Relaxed crystal structures

AgBiS (Pnma), relaxed in r2SCAN+rVV10:
{"group": "Pnma", "cell": {"a": 12.212, "b": 4.369, "c": 6.216}, "sites": [["Ag", "4c", 0.2057, 0.25, -0.004], ["Bi", "4c", 0.0265, 0.25, 0.3378], ["S", "4c", 0.3313, 0.25, 0.318]]}

AuSbS (Pnma), relaxed in r2SCAN+rVV10:
{"group": "Pnma", "cell": {"a": 12.273, "b": 4.226, "c": 5.974}, "sites": [["Au", "4c", 0.165, 0.25, 0.0219], ["Sb", "4c", 0.0131, 0.25, 0.3378], ["S", "4c", 0.3255, 0.25, 0.3042]]}
